Relaxed structures: Cmcm TaB(010) on F-43m BP(110)

3 cells of TaB(010) on 2 of BP(110), with [100] along [1-10]; the film is strained by −2.2% and −4.2% in the plane and +2.2% along its normal. The learned potential PET-MAD placed the film on the substrate, for up to three pairs of terminations. DFT then relaxed up to 6 Å on each side of the interface, with the rest of the substrate held and the rest of the film rigid, and the same atoms of each slab alone.

The interface (46 B, 28 P and 18 Ta atoms), relaxed in r2SCAN+rVV10:
92
Lattice="3.201 0 0 0 9.0539 0 0 0 48" pbc="T T F"
P 0.001 1.087 6.802
P 0.001 5.614 6.802
B 1.602 2.029 7.273
B 1.602 6.556 7.273
B 0 0.004 8.521
P 1.601 3.427 8.543
B 0 4.531 8.521
P 1.601 7.954 8.543
P 0.001 1.128 10.141
P 0.001 5.655 10.141
B 1.602 2.262 10.154
B 1.602 6.789 10.154
B 0 0 11.748
P 1.601 3.395 11.748
B 0 4.527 11.748
P 1.601 7.922 11.748
P 0 1.132 13.348
B 1.601 2.264 13.348
P 0 5.659 13.348
B 1.601 6.79 13.348
B 0 0 14.948
P 1.601 3.395 14.948
B 0 4.527 14.948
P 1.601 7.922 14.948
P 0 1.132 16.549
B 1.601 2.264 16.549
P 0 5.659 16.549
B 1.601 6.79 16.549
B 0 0 18.149
P 1.601 3.395 18.149
B 0 4.527 18.149
P 1.601 7.922 18.149
P 0 1.132 19.75
B 1.601 2.264 19.75
P 0 5.659 19.75
B 1.601 6.79 19.75
B 0 0 21.351
P 1.601 3.395 21.351
B 0 4.527 21.351
P 1.601 7.922 21.351
B 1.601 2.269 22.945
P 0 1.122 22.953
P 0 5.665 22.96
B 1.601 6.784 22.954
P 1.601 3.438 24.52
B 0 9.002 24.541
B 0 4.569 24.587
P 1.601 7.871 24.581
P 3.201 1.16 26.045
B 1.6 2.24 26.016
P 0 5.632 26.298
B 1.601 6.786 26.276
B 3.201 0.286 27.723
P 1.6 3.198 27.67
P 1.6 8.126 27.749
B 0 4.326 27.823
Ta 3.2 2.41 29.649
Ta 3.2 5.469 29.848
Ta 3.2 8.403 29.78
B 1.6 0.902 30.628
B 1.6 3.921 30.656
B 1.6 6.921 30.718
B 1.6 2.409 31.558
B 1.6 5.423 31.639
B 1.6 8.445 31.615
Ta 3.2 0.907 32.372
Ta 3.2 3.901 32.395
Ta 3.2 6.944 32.445
Ta 1.6 2.404 34.269
Ta 1.6 5.422 34.271
Ta 1.6 8.454 34.281
B 3.2 0.9 35.052
B 3.2 3.918 35.052
B 3.2 6.936 35.052
B 3.2 2.409 36.063
B 3.2 5.427 36.063
B 3.2 8.445 36.063
Ta 1.601 0.9 36.833
Ta 1.601 3.918 36.833
Ta 1.601 6.936 36.833
Ta 0 2.408 38.671
Ta 0 5.426 38.671
Ta 0 8.444 38.671
B 1.6 0.9 39.472
B 1.6 3.918 39.472
B 1.6 6.936 39.472
B 1.6 2.407 40.407
B 1.6 5.425 40.407
B 1.6 8.443 40.407
Ta 3.2 0.898 41.239
Ta 3.2 3.916 41.239
Ta 3.2 6.934 41.239

The strained slab of Cmcm TaB(010) alone (18 B and 18 Ta atoms), relaxed in r2SCAN+rVV10:
36
Lattice="3.201 0 0 0 9.0539 0 0 0 25.6" pbc="T T F"
Ta 3.199 2.38 7.063
Ta 3.199 5.4 7.063
Ta 3.199 8.416 7.061
B 1.598 0.872 7.874
B 1.598 3.89 7.873
B 1.598 6.908 7.874
B 1.598 2.381 8.802
B 1.598 5.399 8.802
B 1.598 8.417 8.801
Ta 3.199 0.872 9.634
Ta 3.199 3.89 9.634
Ta 3.199 6.908 9.634
Ta 1.598 2.381 11.53
Ta 1.599 5.399 11.53
Ta 1.598 8.417 11.531
B 3.199 0.872 12.298
B 3.199 3.89 12.298
B 3.199 6.908 12.298
B 3.199 2.381 13.31
B 3.199 5.399 13.31
B 3.199 8.417 13.31
Ta 1.599 0.872 14.079
Ta 1.599 3.89 14.079
Ta 1.599 6.908 14.079
Ta 3.2 2.38 15.918
Ta 3.2 5.398 15.918
Ta 3.2 8.416 15.918
B 1.599 0.872 16.718
B 1.599 3.89 16.718
B 1.599 6.908 16.718
B 1.598 2.379 17.653
B 1.598 5.397 17.653
B 1.598 8.415 17.653
Ta 3.199 0.87 18.485
Ta 3.199 3.888 18.485
Ta 3.199 6.906 18.485

The interface (46 B, 28 P and 18 Ta atoms), relaxed in r2SCAN+rVV10:
92
Lattice="3.201 0 0 0 9.0539 0 0 0 48" pbc="T T F"
P 0.001 1.087 6.88
P 0.001 5.614 6.88
B 1.602 2.029 7.351
B 1.602 6.556 7.351
B 0 0.004 8.599
P 1.601 3.427 8.622
B 0 4.531 8.599
P 1.601 7.954 8.622
P 0.001 1.128 10.219
B 1.602 2.262 10.232
P 0.001 5.655 10.219
B 1.602 6.789 10.232
B 0 0 11.825
P 1.601 3.395 11.825
B 0 4.527 11.825
P 1.601 7.922 11.825
P 0 1.132 13.426
B 1.601 2.264 13.426
P 0 5.659 13.426
B 1.601 6.79 13.426
B 0 0 15.027
P 1.601 3.395 15.027
B 0 4.527 15.027
P 1.601 7.922 15.027
P 0 1.132 16.627
B 1.601 2.264 16.627
P 0 5.659 16.627
B 1.601 6.79 16.627
B 0 0 18.228
P 1.601 3.395 18.228
B 0 4.527 18.228
P 1.601 7.922 18.228
P 0 1.132 19.828
B 1.601 2.264 19.828
P 0 5.659 19.828
B 1.601 6.79 19.828
B 0 0 21.429
P 1.601 3.395 21.429
B 0 4.527 21.429
P 1.601 7.922 21.429
P 3.194 1.127 23.036
B 1.594 2.256 23.028
P 0.003 5.658 23.033
B 1.603 6.792 23.023
P 1.61 3.386 24.625
B 3.195 4.508 24.628
P 1.585 7.923 24.623
B 0.001 0.005 24.65
B 1.691 2.261 26.227
P 3.102 5.639 26.222
B 1.502 6.733 26.164
P 0.09 1.152 26.267
P 1.7 7.892 27.694
P 1.489 3.406 27.796
B 0.045 8.994 27.776
B 0.008 4.605 27.868
B 0.774 8.512 29.327
B 0.859 2.464 29.443
B 0.709 5.442 29.394
Ta 2.466 0.972 29.97
Ta 2.31 6.921 29.985
Ta 2.407 3.962 30.08
Ta 0.786 8.48 31.794
Ta 0.793 2.445 31.88
Ta 0.783 5.465 31.886
B 2.39 0.929 32.595
B 2.389 3.954 32.636
B 2.388 6.978 32.604
B 2.389 8.48 33.616
B 2.389 2.438 33.662
B 2.392 5.466 33.666
Ta 0.788 0.926 34.425
Ta 0.789 3.952 34.445
Ta 0.791 6.977 34.427
Ta 2.391 2.443 36.263
Ta 2.391 5.461 36.263
Ta 2.391 8.479 36.263
B 0.791 0.934 37.029
B 0.791 3.952 37.029
B 0.791 6.97 37.029
B 0.791 2.443 38.066
B 0.791 5.461 38.066
B 0.791 8.479 38.066
Ta 2.392 0.934 38.796
Ta 2.392 3.952 38.796
Ta 2.392 6.97 38.796
Ta 0.794 2.443 40.708
Ta 0.794 5.461 40.708
Ta 0.794 8.479 40.708
B 2.396 0.934 41.148
B 2.396 3.952 41.148
B 2.396 6.97 41.148

The strained slab of Cmcm TaB(010) alone (18 B and 18 Ta atoms), relaxed in r2SCAN+rVV10:
36
Lattice="3.201 0 0 0 9.0539 0 0 0 25.6" pbc="T T F"
B 0.772 2.418 6.918
B 0.772 5.436 6.918
B 0.772 8.454 6.918
Ta 2.373 0.909 7.396
Ta 2.373 3.927 7.396
Ta 2.373 6.945 7.396
Ta 0.772 2.418 9.326
Ta 0.772 5.436 9.326
Ta 0.772 8.454 9.326
B 2.372 0.909 10.061
B 2.372 3.927 10.061
B 2.372 6.945 10.061
B 2.372 2.418 11.103
B 2.372 5.436 11.103
B 2.372 8.454 11.103
Ta 0.772 0.909 11.892
Ta 0.772 3.927 11.892
Ta 0.772 6.945 11.892
Ta 2.372 2.418 13.722
Ta 2.372 5.436 13.722
Ta 2.372 8.454 13.722
B 0.772 0.909 14.488
B 0.772 3.927 14.488
B 0.772 6.945 14.488
B 0.772 2.418 15.525
B 0.772 5.436 15.525
B 0.772 8.454 15.525
Ta 2.373 0.909 16.255
Ta 2.373 3.927 16.255
Ta 2.373 6.945 16.255
Ta 0.775 2.418 18.167
Ta 0.775 5.436 18.167
Ta 0.775 8.454 18.167
B 2.377 0.909 18.607
B 2.377 3.927 18.607
B 2.377 6.945 18.607
